Relaxed structures: amorphous SiO2/HfO2 with an oxide layer of 75% Sc and 25% Hg

Each slab has the added oxide between SiO2 below and HfO2 above. Learned potentials melted, quenched and relaxed it. DFT then relaxed only its middle, for up to 12 steps.

A slab (Hf24Hg2O107Sc6Si24), relaxed in r2SCAN:
163
Lattice="10.5 0 0 0 10.5 0 0 0 29" pbc="T T F"
O 8.712 0.802 5.414
O 0.924 1.578 5.528
O 3.571 0.845 5.581
O 3.072 6.178 5.569
O 9.361 3.34 5.656
O 2.744 3.464 5.669
O 6.132 10.405 5.812
O 8.337 8.736 5.855
Si 9.87 1.815 5.993
O 0.664 5.128 5.977
O 4.128 8.732 6.039
Si 2.43 1.911 6.098
O 8.807 6.131 6.065
Si 2.249 4.91 6.218
Si 7.721 10.218 6.157
Si 4.583 10.281 6.338
Si 9.651 4.77 6.399
Si 3.612 7.319 6.626
Si 8.448 7.494 6.895
O 4.711 6.505 7.504
O 9.931 1.533 7.597
O 7.008 7.413 7.589
O 2.352 7.602 7.635
O 2.51 1.845 7.725
O 2.392 4.998 7.843
O 7.852 10.403 7.77
O 4.439 0.126 7.941
O 9.295 4.494 7.972
O 9.434 7.773 8.173
O 7.606 2.42 8.266
O 6.715 4.896 8.354
Si 6.062 6.389 8.364
Si 8.604 1.15 8.451
Si 3.667 1.329 8.743
Si 7.96 3.932 8.724
Si 2.115 6.365 8.674
O 4.771 2.489 9.119
O 0.694 6.526 9.384
Si 10.126 7.699 9.605
O 9.092 0.893 9.94
O 3.153 6.448 9.938
O 5.759 6.823 9.889
O 0.216 9.184 9.921
O 2.995 0.548 10.004
O 8.35 4.099 10.297
Si 4.324 3.047 10.617
Si 4.529 6.144 10.689
O 4.798 4.552 10.775
Si 10.065 10.396 10.774
O 2.71 2.845 10.905
O 9.241 7.281 10.949
Si 2.289 1.283 11.275
O 0.724 0.87 11.371
O 5.072 2.151 11.738
Sc 9.525 4.963 11.738
O 8.891 9.728 11.727
O 0.877 5.138 11.765
O 4.66 6.623 12.222
Hg 7.772 1.036 12.464
Si 9.189 8.076 12.469
O 3.009 0.92 12.674
O 5.424 10.231 12.704
O 0.167 8.776 12.883
Si 4.614 1.103 12.967
Hg 6.869 3.378 13.068
O 9.566 6.563 13.324
O 7.809 8.169 13.409
O 9.944 3.963 13.625
Sc 1.115 5.357 13.634
Si 4.609 5.968 13.699
O 3.218 5.23 14.083
O 5.885 5.04 14.152
Sc 5.987 9.012 14.17
O 5.014 1.853 14.335
O 1.714 7.27 14.337
Si 0.872 8.642 14.321
O 7.212 0.133 14.747
O 4.629 7.246 14.716
O 1.739 9.98 14.678
Sc 8.608 7.055 15.104
Hf 9.196 3.395 15.343
O 4.382 10.034 15.308
O 10.117 8.579 15.423
O 8.236 5.18 15.597
O 10.125 1.566 15.686
O 7.305 2.835 15.711
Sc 8.958 10.399 15.75
O 1.169 5.149 15.853
Hf 3.008 6.455 15.9
O 7.075 8.34 15.929
Si 2.875 9.917 15.862
Hf 5.932 1.099 16.126
Hf 6.273 4.58 16.355
O 2.447 8.442 16.493
O 4.309 5.098 16.737
O 2.503 0.438 17.145
O 5.207 2.813 17.064
O 7.821 0.532 17.201
O 9.784 3.474 17.396
Si 6.451 7.891 17.368
Sc 0.629 1.608 17.488
O 7.088 6.377 17.494
O 9.954 6.813 17.501
O 4.851 7.627 17.45
O 10.255 10.182 17.583
O 5.26 10.479 17.64
Hf 0.719 4.945 17.77
Hf 0.738 8.437 17.901
O 2.132 6.425 17.979
O 2.018 3.363 18.106
O 6.782 4.091 18.429
Hf 4.027 3.5 18.537
O 7.414 8.559 18.578
Hf 3.831 10.389 18.917
Hf 8.585 6.753 19.011
Hf 8.556 10.441 18.987
Hf 3.721 7.131 19.09
O 2.295 8.797 19.092
Hf 8.528 3.139 19.177
O 10.057 1.617 19.333
O 7.431 4.946 19.413
O 7.492 1.555 19.509
O 4.311 1.756 19.475
O 4.456 5.24 19.481
O 10.015 5.165 19.498
O 9.879 8.522 19.498
O 4.802 8.736 19.654
O 3.525 3.403 21.169
O 8.78 3.421 21.169
O 3.531 6.892 21.175
O 8.783 6.921 21.167
O 3.524 10.416 21.178
O 8.777 10.41 21.177
O 0.802 3.414 21.37
O 6.054 3.412 21.356
O 0.81 6.915 21.367
O 6.056 6.909 21.358
O 0.803 10.412 21.383
O 6.049 10.413 21.372
Hf 4.933 1.664 21.659
Hf 10.19 1.664 21.661
Hf 4.934 5.159 21.653
Hf 10.19 5.167 21.654
Hf 4.941 8.658 21.656
Hf 10.19 8.662 21.666
Hf 7.518 3.417 22.749
Hf 7.524 6.912 22.749
Hf 2.274 3.41 22.758
Hf 2.273 6.906 22.76
Hf 2.275 10.41 22.766
Hf 7.521 10.414 22.757
O 3.564 1.663 23.135
O 8.81 1.671 23.123
O 3.563 5.15 23.129
O 8.81 5.171 23.12
O 3.565 8.654 23.123
O 8.813 8.663 23.132
O 1.123 1.665 23.191
O 6.371 1.669 23.182
O 1.12 5.165 23.187
O 6.369 5.163 23.178
O 1.125 8.657 23.196
O 6.374 8.66 23.18

A slab (Hf24Hg2O107Sc6Si24), relaxed in r2SCAN:
163
Lattice="10.5 0 0 0 10.5 0 0 0 29" pbc="T T F"
O 4.519 5.859 5.35
O 6.736 7.377 5.489
O 4.384 8.617 5.452
O 4.951 3.143 5.685
O 8.844 5.83 5.828
O 5.227 0.574 5.887
Si 5.155 7.275 5.873
O 8.979 3.137 6.027
O 2.621 10.382 6.139
O 0.638 4.596 6.284
Si 4.517 4.554 6.341
Si 8.043 7.101 6.424
Si 4.161 9.939 6.359
O 8.569 0.456 6.533
Si 9.541 4.578 6.543
O 9.036 8.365 6.486
O 1.422 2.11 6.594
Si 5.426 1.963 6.702
Si 8.461 1.982 7.048
O 3.075 4.313 7.035
Si 1.624 3.633 7.149
Si 1.598 0.597 7.175
O 6.899 2.22 7.268
Si 9.264 9.726 7.323
O 5.689 4.797 7.448
O 0.322 10.137 7.367
O 5.017 7.252 7.5
O 7.51 6.721 7.922
O 4.37 9.854 7.998
O 4.508 1.939 8.056
O 9.303 4.631 8.177
Si 6.006 6.187 8.221
O 9.339 2.092 8.43
O 2.257 0.732 8.653
O 1.1 3.578 8.701
Si 3.866 0.668 8.839
O 8.564 9.489 8.79
Si 10.008 3.449 9.062
O 5.666 6.209 9.8
O 4.508 0.347 10.246
Si 9.121 9.768 10.343
O 0.085 0.039 10.489
O 9.47 3.567 10.561
O 8.004 0.132 11.174
Si 4.849 6.253 11.198
O 3.401 6.956 11.214
O 9.365 8.38 11.178
O 2.429 1.222 11.45
O 2.154 9.115 11.444
Si 1.347 0.005 11.523
Si 4.034 0.932 11.649
O 4.584 4.753 11.664
O 4.887 2.27 11.826
Hg 7.668 7.581 11.894
Si 9.275 3.512 12.173
O 5.791 6.953 12.337
Si 2.556 7.797 12.334
Si 8.149 0.625 12.746
O 9.065 1.976 12.692
Si 4.704 3.577 12.714
O 7.968 4.332 12.723
O 0.188 4.011 12.751
O 4.397 10.377 12.794
O 1.123 7.271 12.914
O 0.855 0.09 13.084
O 6.71 0.982 13.418
O 3.295 3.295 13.516
O 3.401 7.924 13.712
O 8.828 10.023 13.66
Sc 10.356 8.823 13.783
O 5.817 3.81 13.863
Sc 0.249 5.609 13.927
O 9.335 7.193 14.034
Si 5.526 10.468 13.977
Hg 0.873 1.872 14.072
O 6.176 9.037 14.286
Si 7.49 4.497 14.38
Sc 5.304 7.356 14.441
O 2.602 5.595 14.525
O 6.902 6.006 14.841
Si 2.81 4.049 14.873
O 9.106 4.773 14.857
O 4.844 0.725 15.212
O 1.31 3.494 15.305
Sc 5.562 2.503 15.597
O 0.817 8.803 15.64
O 7.301 3.479 15.735
Sc 8.761 6.563 15.819
Hf 2.29 7.268 15.752
O 3.954 3.719 15.952
O 0.465 6.081 15.991
O 4.164 7.925 16.06
Hf 0.436 4.354 17.285
O 2.649 5.718 17.31
O 8.99 5.316 17.47
O 9.139 7.862 17.5
O 5.699 2.603 17.63
O 5.935 10.364 17.644
O 9.209 10.445 17.596
O 9.464 2.878 17.651
O 5.792 5.114 17.709
O 2.257 8.275 17.688
Hf 0.29 9.146 17.666
O 6.061 7.857 17.759
Hf 4.398 9.048 17.773
O 2.124 3.138 17.872
Hf 7.512 3.927 17.896
Hf 4.005 4.119 18.037
Sc 7.58 9.307 18.165
O 0.871 0.277 18.695
O 3.806 0.298 18.835
O 0.585 5.486 18.973
Hf 9.357 1.411 19.087
Hf 2.3 6.727 19.116
Hf 5.772 1.245 19.152
Hf 2.241 1.63 19.229
Hf 5.869 6.511 19.215
Hf 9.231 6.569 19.176
O 7.568 0.259 19.535
O 7.543 2.698 19.517
O 7.575 5.365 19.468
O 3.96 5.511 19.493
O 0.431 8.007 19.511
O 4.112 8.023 19.537
O 4.087 2.747 19.647
O 7.641 7.91 19.699
O 0.471 2.569 19.784
O 2.3 1.549 21.309
O 5.792 1.547 21.31
O 9.286 1.547 21.311
O 2.296 6.805 21.284
O 5.789 6.801 21.288
O 9.288 6.802 21.285
O 2.296 4.076 21.494
O 5.792 4.074 21.504
O 9.292 4.073 21.499
O 2.298 9.332 21.482
O 5.801 9.33 21.485
O 9.296 9.331 21.483
Hf 0.544 2.961 21.791
Hf 4.043 2.958 21.796
Hf 7.541 2.959 21.797
Hf 0.547 8.216 21.762
Hf 4.048 8.213 21.764
Hf 7.546 8.212 21.766
Hf 2.299 0.292 22.886
Hf 5.799 0.291 22.889
Hf 9.296 0.291 22.888
Hf 2.295 5.554 22.873
Hf 5.792 5.554 22.88
Hf 9.293 5.553 22.875
O 0.543 6.846 23.234
O 4.041 6.845 23.241
O 7.541 6.846 23.243
O 0.546 1.587 23.261
O 4.045 1.586 23.27
O 7.541 1.588 23.271
O 0.546 4.406 23.309
O 4.04 4.403 23.316
O 7.544 4.406 23.314
O 0.548 9.643 23.3
O 4.05 9.642 23.3
O 7.55 9.643 23.305

A slab (Hf24Hg2O107Sc6Si24), relaxed in r2SCAN:
163
Lattice="10.5 0 0 0 10.5 0 0 0 29" pbc="T T F"
O 7.79 6.24 5.424
O 10.41 6.859 5.414
O 4.939 6.402 5.476
O 6.233 4.165 5.649
O 9.533 4.225 5.754
O 2.525 7.428 5.799
O 0.733 9.463 5.785
O 2.498 0.951 5.964
O 7.831 2.153 6.046
Si 6.339 5.727 5.979
Si 9.263 5.832 6.006
O 10.414 1.648 6.07
Si 0.988 7.881 6.134
O 5.089 1.95 6.208
Si 1.001 0.464 6.412
Si 6.422 2.822 6.516
Si 9.294 2.764 6.48
Si 3.802 6.824 6.591
Si 3.625 1.691 6.875
O 2.949 3.075 7.362
O 3.467 5.588 7.624
O 6.349 5.993 7.586
O 9.305 6.053 7.631
O 4.55 7.909 7.556
O 0.857 7.606 7.737
O 0.977 0.293 8.018
O 1.061 4.887 7.973
O 3.947 0.714 8.109
O 9.174 3.035 8.103
O 6.599 3.22 8.103
O 7.126 8.416 8.061
Si 2.572 4.368 8.236
Si 5.906 7.375 8.291
Si 0.24 6.236 8.366
O 9.079 9.995 8.749
O 6.504 0.295 8.854
Si 7.905 3.385 9.081
Si 7.565 9.588 9.08
Si 0.073 10.379 9.287
Si 4.97 0.677 9.352
O 2.896 4.098 9.773
O 5.609 7.191 9.858
O 4.791 2.142 9.982
O 7.835 4.791 9.98
O 0.276 6.188 10.002
O 0.025 1.162 10.225
O 0.686 9.177 10.157
O 8.162 2.333 10.303
O 4.506 10.107 10.485
O 7.352 9.107 10.62
O 10.482 3.661 10.661
Si 3.839 3.214 10.756
Si 9.679 2.285 10.971
Si 6.386 7.882 11.076
O 5.033 4.176 11.309
Si 0.295 5.123 11.266
Si 7.908 5.289 11.534
O 7.461 6.852 11.629
O 2.76 8.45 11.609
Si 1.185 8.908 11.696
Si 4.056 9.356 11.839
O 2.981 2.584 11.895
O 9.407 5.453 12.15
O 5.333 8.363 12.189
O 1.413 5.137 12.435
O 0.238 7.787 12.362
O 9.487 2.017 12.527
O 1.17 10.26 12.557
Si 5.685 3.759 12.717
O 7.133 4.506 12.677
O 6.051 2.203 13.145
Hg 7.432 0.748 13.16
O 3.975 10.278 13.175
Sc 9.021 7.964 13.284
O 8.855 9.912 13.498
Sc 0.082 0.847 13.718
Sc 2.712 3.286 13.655
O 4.605 4.141 13.834
Sc 0.453 5.597 14.195
O 7.291 7.101 14.189
O 1.012 2.546 14.364
Si 3.878 0.309 14.673
O 3.78 1.914 14.846
Hg 6.143 8.579 14.811
O 9.753 7.021 14.875
O 9.486 4.458 15.059
O 2.135 5.168 15.229
O 5.329 10.366 15.299
Sc 5.394 3.071 15.503
O 2.625 10.203 15.508
Hf 8.079 5.864 15.61
O 9.905 0.821 15.678
O 6.291 4.926 15.701
Sc 10.292 2.835 15.875
O 6.542 1.908 16.654
O 7.303 7.037 17.067
O 1.06 3.652 17.207
O 4.378 3.85 17.232
Hf 2.586 5.056 17.178
O 0.694 9.049 17.332
O 4.419 9.175 17.402
O 7.789 9.773 17.451
Hf 2.53 10.119 17.503
Hf 9.73 10.497 17.508
O 7.862 4.458 17.561
Hf 5.94 0.252 17.663
Hf 6.004 5.437 17.724
O 4.151 6.393 17.684
O 3.907 1.094 18.013
O 9.351 1.931 18.024
O 1.559 6.323 18.225
O 1.132 0.937 18.27
Hf 7.831 3.013 18.843
Hf 7.777 8.066 18.831
Hf 0.69 2.803 18.949
O 9.361 6.905 18.867
Hf 4.46 2.728 18.982
Hf 0.56 7.823 18.961
Hf 4.463 7.961 18.971
O 6.23 1.601 19.146
O 2.592 3.718 19.328
O 6.158 6.818 19.264
O 2.577 8.958 19.326
O 5.98 4.12 19.386
O 6.007 9.363 19.395
O 9.521 9.438 19.412
O 9.588 3.886 19.539
O 0.801 2.824 21.071
O 4.299 2.823 21.071
O 7.8 2.824 21.072
O 0.798 8.074 21.073
O 4.3 8.074 21.075
O 7.8 8.074 21.075
O 0.801 0.099 21.267
O 4.302 0.098 21.267
O 7.8 0.098 21.272
O 0.803 5.349 21.264
O 4.299 5.348 21.268
O 7.801 5.347 21.271
Hf 2.551 4.234 21.556
Hf 6.049 4.235 21.556
Hf 9.552 4.235 21.555
Hf 2.55 9.486 21.556
Hf 6.05 9.485 21.561
Hf 9.55 9.484 21.559
Hf 0.802 1.571 22.654
Hf 4.301 1.569 22.655
Hf 7.8 1.57 22.656
Hf 0.802 6.819 22.654
Hf 4.3 6.819 22.657
Hf 7.801 6.819 22.657
O 2.55 2.863 23.027
O 6.046 2.862 23.027
O 9.551 2.861 23.025
O 2.546 8.113 23.026
O 6.05 8.112 23.032
O 9.55 8.109 23.029
O 2.552 0.423 23.081
O 6.049 0.422 23.086
O 9.551 0.422 23.081
O 2.551 5.672 23.083
O 6.049 5.673 23.081
O 9.553 5.67 23.08

A slab (Hf24Hg2O107Sc6Si24), relaxed in r2SCAN:
163
Lattice="10.5 0 0 0 10.5 0 0 0 29" pbc="T T F"
O 8.519 3.264 5.534
O 7.074 5.351 5.463
O 4.987 6.878 5.623
O 9.658 9.838 5.655
O 0.181 1.954 5.803
O 0.359 4.674 5.815
O 10.15 7.222 5.826
O 5.812 2.971 5.902
O 3.707 4.437 5.938
O 2.232 6.563 5.893
O 7.643 7.976 5.904
Si 7.146 3.866 6.132
Si 6.57 6.749 6.114
Si 9.993 3.36 6.226
Si 3.713 6.039 6.286
Si 9.18 8.419 6.331
Si 0.732 6.16 6.395
Si 0.029 0.477 6.454
O 3.584 1.677 6.546
Si 4.358 3.107 6.635
O 1.559 10.446 6.663
Si 2.772 0.63 7.505
O 6.54 6.491 7.702
O 9.819 3.483 7.837
O 7.267 3.893 7.756
O 9.779 0.637 7.899
O 3.912 6.239 7.89
O 9.44 8.628 7.95
O 0.684 6.24 8.025
O 3.672 9.899 8.106
O 4.418 3.445 8.206
O 2.139 1.494 8.733
Si 8.556 4.02 8.711
Si 5.299 6.483 8.714
O 8.817 5.601 9.034
Si 9.726 9.904 8.975
O 5.316 8.035 9.176
Si 10.287 6.149 9.411
Si 4.501 9.388 9.459
Si 4.615 3.874 9.724
O 0.649 9.691 9.72
O 5.401 0.208 9.826
O 5.311 5.334 9.863
O 8.509 10.02 10.021
Si 2.334 2.236 10.176
O 8.345 3.408 10.175
O 3.068 3.71 10.202
Hg 8.318 1.463 10.286
O 9.992 7.474 10.307
O 0.488 5.09 10.438
O 5.476 2.754 10.527
O 0.944 2.543 10.95
O 3.855 9.001 10.909
Si 4.966 1.273 10.969
Si 0.415 8.641 10.962
O 3.334 1.317 11.1
O 1.721 7.823 11.355
Si 0.626 4.019 11.62
Si 3.153 8.051 12.028
O 10.355 9.539 12.173
O 5.683 0.881 12.349
O 3.668 6.499 12.269
O 9.836 3.815 12.569
O 1.861 4.412 12.625
Si 3.115 5.297 13.197
O 4.232 4.146 13.492
O 3.186 8.748 13.465
O 0.498 7.436 13.762
O 8.148 8.583 13.761
Hg 7.698 6.594 13.939
Si 5.53 0.966 13.959
O 7.702 4.528 14.011
Si 9.262 3.949 14.085
Hf 10.213 9.149 14.079
O 3.929 0.86 14.34
Sc 3.219 2.713 14.48
O 6.053 2.312 14.587
O 6.222 10.174 14.602
O 2.569 5.776 14.695
O 9.289 2.528 14.848
O 10.058 5.073 14.894
O 5.47 6.102 14.962
O 1.06 10.476 14.973
Sc 5.924 4.22 15.068
Si 7.533 9.412 15.062
Sc 3.088 9.635 15.165
O 8.829 10.383 15.376
O 1.499 2.732 15.491
Hf 0.701 6.578 15.5
Hf 10.461 1.378 15.941
Sc 3.953 6.723 15.931
O 9.945 8.05 16.061
O 4.618 8.602 16.08
O 3.972 3.401 16.16
O 2.131 8.007 16.221
O 7.341 8.344 16.246
Hf 1.918 3.756 17.21
O 6.532 4.592 17.318
O 0.635 5.358 17.349
O 3.443 5.401 17.536
O 3.444 10.455 17.497
Hf 8.875 8.817 17.617
O 10.369 10.4 17.552
O 0.477 2.366 17.752
Hf 5.213 9.003 17.895
O 7.021 10.053 17.874
Sc 4.853 3.69 17.978
Sc 1.712 9.092 17.956
O 8.466 7.04 18.429
O 5.611 7.18 18.599
O 2.977 2.834 18.653
O 0.27 7.98 18.726
O 5.443 2.005 18.802
O 3.3 8.155 18.767
Hf 7.053 5.704 18.91
O 8.597 2.108 19.015
Hf 10.408 6.087 19.135
Hf 3.576 1.002 19.192
Hf 10.277 1.076 19.23
Hf 7.075 0.946 19.278
Hf 3.62 6.314 19.298
O 1.722 0.065 19.628
O 5.188 4.898 19.695
O 8.791 4.92 19.72
O 1.781 5.325 19.718
O 8.834 10.109 19.699
O 5.159 10.158 19.719
O 0.001 0.94 21.358
O 3.498 0.94 21.355
O 7.003 0.937 21.354
O 0.003 6.188 21.352
O 3.497 6.191 21.356
O 7.002 6.187 21.352
O 7.001 3.66 21.545
O 0 8.911 21.548
O 7.002 8.909 21.548
O 0.002 3.66 21.553
O 3.501 3.661 21.551
O 3.5 8.912 21.553
Hf 1.752 4.776 21.84
Hf 5.251 4.775 21.836
Hf 8.752 4.774 21.834
Hf 1.749 10.027 21.84
Hf 5.252 10.024 21.837
Hf 8.751 10.026 21.838
Hf 0 2.189 22.944
Hf 3.501 2.188 22.94
Hf 7.001 2.189 22.937
Hf 0 7.438 22.938
Hf 3.5 7.439 22.941
Hf 7.001 7.437 22.937
O 1.751 0.894 23.315
O 5.25 0.892 23.309
O 8.751 0.894 23.314
O 1.749 6.144 23.314
O 5.253 6.141 23.31
O 8.752 6.143 23.307
O 1.751 3.337 23.367
O 5.252 3.334 23.363
O 8.747 3.337 23.365
O 1.748 8.586 23.366
O 5.252 8.584 23.364
O 8.75 8.585 23.365

A slab (Hf24Hg2O107Sc6Si24), relaxed in r2SCAN:
163
Lattice="10.5 0 0 0 10.5 0 0 0 28" pbc="T T F"
O 1.726 0.815 5.001
O 8.563 4.352 5.055
O 8.873 7.211 5.134
O 9.904 9.843 5.122
O 4.494 1.259 5.2
O 7.326 1.817 5.325
O 9.898 2.016 5.359
O 2.766 3.223 5.382
O 5.592 3.574 5.606
Si 0.227 0.651 5.663
Si 2.967 1.622 5.693
Si 8.563 2.838 5.74
Si 8.208 5.837 5.711
O 6.58 5.995 5.663
Si 5.797 2.002 5.868
O 1.761 5.754 5.887
Si 9.53 8.482 5.95
Si 2.728 4.519 6.336
Si 5.654 4.928 6.472
O 0.451 7.987 6.504
O 4.114 5.325 6.597
Si 1.43 6.865 7.038
O 8.553 8.902 7.163
O 0.432 0.506 7.279
O 2.876 1.287 7.287
O 8.64 5.703 7.281
O 5.712 1.647 7.439
O 8.455 3.114 7.354
O 2.737 7.598 7.668
O 2.188 3.916 7.751
O 6.353 4.644 7.918
Si 7.969 4.474 8.128
Si 1.719 0.686 8.262
O 0.811 6.047 8.29
O 4.774 8.52 8.569
O 6.681 10.021 8.581
Si 8.082 9.222 8.661
O 2.137 9.757 8.792
Si 5.858 0.947 8.902
Si 3.188 8.561 8.86
Si 1.792 4.888 9.004
O 7.405 7.896 9.394
O 1.493 1.645 9.499
O 4.574 0.637 9.72
O 7.06 1.802 9.704
O 8.114 4.643 9.721
O 3.206 5.366 9.655
Si 5.829 8.145 9.718
O 9.205 9.736 9.698
O 9.625 2.333 10.202
O 1.012 4.117 10.216
O 5.354 6.728 10.334
Si 0.68 2.563 10.495
O 3.117 8.256 10.487
Si 4.415 5.478 10.734
Si 8.162 2.076 10.808
O 5.571 4.319 10.775
Si 7.155 4.633 11.075
O 5.586 9.046 11.134
Si 9.288 9.824 11.309
Si 3.93 9.166 11.562
O 0.365 9.952 11.625
O 8.46 0.723 11.758
O 7.742 3.269 11.811
O 3.015 0 11.892
O 1.125 1.968 11.988
O 7.382 5.92 11.998
O 3.78 5.632 12.208
Si 1.508 0.41 12.276
O 8.545 8.794 12.293
Sc 6.8 7.68 12.739
O 4.041 8.469 13.031
Sc 7.671 0.3 13.671
O 6.275 1.649 13.85
O 1.34 0.054 13.91
Hg 9.991 6.643 13.935
Sc 3.584 6.334 13.956
O 1.419 7.078 13.956
O 6.527 9.267 14.083
O 5.624 6.64 14.346
O 8.07 6.834 14.425
Sc 4.707 9.537 14.705
O 9.037 0.676 15.069
O 3.95 4.272 15.118
Si 6.849 5.968 15.147
Sc 1.407 8.774 15.091
Hf 5.454 2.77 15.167
O 6.892 4.362 15.211
O 4.075 0.937 15.251
Hg 0.928 1.579 15.255
O 3.312 8.027 15.328
O 10.376 8.793 16.433
O 6.987 2.277 16.739
O 7.161 6.371 16.744
O 1.983 2.512 16.796
O 9.764 2.672 16.853
O 9.747 5.974 16.913
O 4.776 9.512 16.895
O 2.185 9.674 16.899
Hf 8.545 0.947 16.964
O 2.088 6.086 16.996
O 4.601 6.118 16.99
O 7.669 9.538 17.023
O 4.516 2.626 17.077
Hf 3.536 0.772 17.225
Hf 3.43 4.441 17.151
Hf 8.778 7.776 17.227
Sc 8.684 4.292 17.259
Hf 3.51 7.787 17.345
O 10.148 0.646 18.265
Hf 0.699 2.545 18.444
Hf 0.804 9.481 18.407
Hf 5.984 2.563 18.532
Hf 0.7 5.982 18.453
Hf 5.994 6.081 18.496
Hf 6.173 9.561 18.451
O 4.926 0.76 18.706
O 4.865 4.368 18.717
O 2.119 4.199 18.83
O 7.386 4.295 18.793
O 10.104 4.263 18.754
O 10.113 7.802 18.754
O 4.964 7.852 18.792
O 2.146 0.85 18.885
O 7.441 0.877 18.89
O 7.484 7.741 18.902
O 2.172 7.857 18.898
O 1.034 2.548 20.56
O 6.284 2.549 20.566
O 1.032 6.05 20.561
O 6.282 6.051 20.566
O 1.031 9.548 20.561
O 6.28 9.549 20.567
O 3.563 2.549 20.759
O 8.811 2.55 20.763
O 3.561 6.049 20.76
O 8.809 6.052 20.764
O 3.559 9.55 20.76
O 8.809 9.55 20.763
Hf 2.449 0.8 21.044
Hf 2.45 4.298 21.044
Hf 7.699 4.3 21.05
Hf 2.447 7.799 21.044
Hf 7.698 0.8 21.052
Hf 7.696 7.801 21.053
Hf 5.034 2.548 22.15
Hf 10.287 2.549 22.148
Hf 10.285 6.05 22.147
Hf 10.285 9.549 22.148
Hf 5.032 6.048 22.15
Hf 5.031 9.549 22.151
O 1.08 0.8 22.515
O 6.329 0.799 22.523
O 1.081 4.297 22.515
O 6.329 4.299 22.52
O 1.08 7.8 22.518
O 6.328 7.799 22.525
O 3.887 0.8 22.573
O 9.139 0.8 22.576
O 3.888 4.299 22.574
O 9.141 4.302 22.575
O 3.887 7.799 22.572
O 9.14 7.801 22.576

A slab (Hf24Hg2O107Sc6Si24), relaxed in r2SCAN:
163
Lattice="10.5 0 0 0 10.5 0 0 0 29" pbc="T T F"
O 9.453 1.031 5.396
O 2.692 1.472 5.408
O 0.976 9.902 5.388
O 3.265 4.152 5.63
O 9.105 8.671 5.594
O 3.424 9.337 5.581
O 4.354 6.725 5.654
O 8.498 3.562 5.777
Si 9.963 10.041 5.907
O 0.69 3.065 6.026
Si 2.359 10.477 6.003
O 5.934 4.643 6.066
O 8.193 6.123 6.121
Si 9.647 2.476 6.191
Si 2.338 2.895 6.158
Si 4.397 5.188 6.269
Si 4.208 8.184 6.401
Si 7.524 4.675 6.505
Si 8.807 7.499 6.727
O 5.645 8.907 6.679
O 9.979 10.101 7.529
O 2.252 0.192 7.635
O 10.143 7.243 7.591
O 2.799 2.696 7.715
O 9.347 2.107 7.754
O 3.961 5.355 7.837
O 3.351 7.867 7.754
O 7.769 8.031 7.834
O 7.481 0.161 7.881
Si 6.704 9.219 7.864
O 7.533 4.379 8.092
Si 9.003 0.622 8.311
Si 2.952 1.328 8.579
Si 3.072 6.487 8.589
O 1.5 6.109 8.723
O 4.458 0.77 8.843
Si 0.017 6.654 9.023
O 5.987 9.195 9.324
O 9.476 5.503 9.375
Si 8.328 4.403 9.496
O 9.083 0.535 9.908
O 9.097 3.079 9.943
Si 4.975 10.252 10.004
O 2.307 1.628 10.052
O 3.682 6.755 10.068
O 10.391 7.727 10.21
O 3.748 9.407 10.593
O 1.048 10.026 10.588
O 7.345 4.645 10.774
Si 9.193 1.824 10.89
O 5.665 0.588 11.232
Si 3.563 7.901 11.222
Si 1.494 0.916 11.272
Si 0.663 8.634 11.286
O 0.109 1.752 11.656
O 2.013 7.873 11.715
O 7.961 1.789 11.935
O 9.671 4.7 12.142
Si 8.081 5.194 12.121
O 7.679 6.722 12.162
O 4.688 7.725 12.345
Si 6.803 0.749 12.361
O 10.183 9.038 12.527
O 7.524 9.753 12.494
O 2.089 0.778 12.761
Sc 6.478 7.833 13.104
Si 8.933 9.506 13.412
O 7.913 4.527 13.678
O 6.267 1.18 13.835
Si 9.612 4.346 13.764
O 9.176 0.356 14.261
Sc 0.746 1.239 14.299
O 1.82 7.626 14.273
O 8.379 8.311 14.31
Hg 4.171 1.305 14.357
O 10.099 2.977 14.415
O 10.301 5.652 14.448
O 2.413 5.046 14.555
Si 1.304 6.173 14.791
O 6.187 7.043 14.974
O 2.344 2.075 15.139
Hg 5.709 5.083 15.134
Sc 7.736 1.197 15.685
O 4.953 3.312 15.718
O 3.841 9.798 15.722
O 0.862 10.105 15.806
Sc 2.904 3.805 15.943
Hf 2.195 8.621 15.922
Sc 7.502 8.179 16.047
O 6.755 10.053 16.156
O 1.187 6.607 16.373
O 9.41 1.398 17.095
O 6.897 1.891 17.393
O 1.537 4.181 17.437
O 3.735 7.972 17.447
O 9.037 8.176 17.387
Hf 4.95 9.884 17.366
O 3.957 4.877 17.599
O 4.292 1.277 17.697
O 9.455 4.861 17.721
O 6.549 4.992 17.743
O 6.313 8.149 17.768
O 1.173 8.522 17.804
Hf 0.115 10.298 17.825
O 1.351 1.393 17.901
Sc 5.29 3.112 17.913
Hf 10.48 3.03 18.013
Hf 10.351 6.663 17.953
Hf 5.106 6.474 18.195
O 8.993 10.148 19.105
Hf 2.84 1.221 19.244
Hf 7.722 1.357 19.165
Hf 2.572 4.692 19.194
Hf 7.891 4.83 19.219
Hf 7.775 8.426 19.233
O 3.786 9.868 19.179
Hf 2.568 8.265 19.271
O 8.966 2.985 19.363
O 3.714 3.057 19.411
O 8.902 6.677 19.45
O 1.15 6.494 19.513
O 3.69 6.516 19.602
O 6.497 10.148 19.583
O 6.459 3.08 19.674
O 1.098 3.222 19.722
O 6.418 6.585 19.743
O 1.254 10.096 19.688
O 2.338 1.341 21.329
O 7.589 1.34 21.33
O 2.338 4.834 21.327
O 7.587 4.837 21.331
O 2.336 8.339 21.324
O 7.585 8.338 21.329
O 5.06 1.335 21.518
O 10.31 1.343 21.525
O 5.059 4.832 21.523
O 10.308 4.838 21.523
O 5.058 8.334 21.521
O 10.308 8.339 21.525
Hf 0.927 3.091 21.813
Hf 6.178 3.085 21.811
Hf 0.922 6.588 21.808
Hf 6.173 6.584 21.812
Hf 0.924 10.091 21.811
Hf 6.175 10.086 21.811
Hf 3.592 1.334 22.912
Hf 8.841 1.34 22.916
Hf 3.589 4.832 22.912
Hf 8.84 4.837 22.916
Hf 3.587 8.334 22.91
Hf 8.837 8.337 22.915
O 2.297 3.089 23.288
O 4.739 3.081 23.337
O 7.546 3.088 23.288
O 9.989 3.091 23.341
O 2.293 6.589 23.28
O 4.734 6.582 23.336
O 7.542 6.591 23.287
O 9.985 6.587 23.337
O 2.294 10.085 23.284
O 4.736 10.084 23.334
O 7.543 10.088 23.287
O 9.985 10.09 23.336
